Relaxed structures from a DFT study of the reaction MoCl2* → MoCl* + Cl* on Mo(110) precovered with 6.2 I per nm²

They can include metastable forms and reference structures, such as a clean host or a free molecule. Learned potentials proposed many of the starting structures, and made any amorphous part.

A slab (I7Mo64), relaxed in rev-vdW-DF2 with the first 32 atoms held:
71
Lattice="10.9074 0 0 -3.6358 10.2836 0 0 0 25" pbc="T T F"
Mo 0 0 6
Mo 2.727 0 6
Mo 5.454 0 6
Mo 8.181 0 6
Mo -0.909 2.571 6
Mo 1.818 2.571 6
Mo 4.545 2.571 6
Mo 7.272 2.571 6
Mo -1.818 5.142 6
Mo 0.909 5.142 6
Mo 3.636 5.142 6
Mo 6.363 5.142 6
Mo -2.727 7.713 6
Mo 0 7.713 6
Mo 2.727 7.713 6
Mo 5.454 7.713 6
Mo 0.909 1.285 8.226
Mo 3.636 1.285 8.226
Mo 6.363 1.285 8.226
Mo 9.089 1.285 8.226
Mo 0 3.856 8.226
Mo 2.727 3.856 8.226
Mo 5.454 3.856 8.226
Mo 8.181 3.856 8.226
Mo -0.909 6.427 8.226
Mo 1.818 6.427 8.226
Mo 4.545 6.427 8.226
Mo 7.272 6.427 8.226
Mo -1.818 8.998 8.226
Mo 0.909 8.998 8.226
Mo 3.636 8.998 8.226
Mo 6.363 8.998 8.226
Mo 4.542 2.549 10.44
Mo 1.833 2.59 10.428
Mo 5.434 7.694 10.437
Mo 1.814 10.283 10.428
Mo -0.003 0.009 10.452
Mo 8.179 0.022 10.466
Mo 7.279 2.56 10.462
Mo 9.99 2.571 10.461
Mo 0.899 5.143 10.451
Mo 6.359 5.139 10.457
Mo 9.091 5.134 10.485
Mo 3.641 5.155 10.464
Mo -2.701 7.723 10.454
Mo -0.011 7.718 10.488
Mo 2.731 7.713 10.477
Mo -0.913 10.273 10.47
Mo 0.873 1.312 12.557
Mo 3.708 1.272 12.627
Mo 6.326 1.304 12.634
Mo 0.082 3.819 12.607
Mo 2.679 3.865 12.637
Mo 5.488 3.861 12.553
Mo 1.887 6.385 12.605
Mo 7.252 6.453 12.574
Mo 0.851 9.04 12.627
Mo 3.607 8.964 12.594
Mo 6.346 8.97 12.554
Mo 9.055 1.262 12.716
Mo 8.231 3.872 12.651
Mo 4.567 6.421 12.739
Mo -0.921 6.455 12.725
Mo -1.868 9.01 12.696
I 10.853 -0.001 14.871
I 6.176 5.294 14.909
I -0.991 4.517 15.009
I 3.135 7.444 14.973
I -0.489 8.308 15.033
I 3.135 2.529 15.079
I 7.367 1.317 15.169
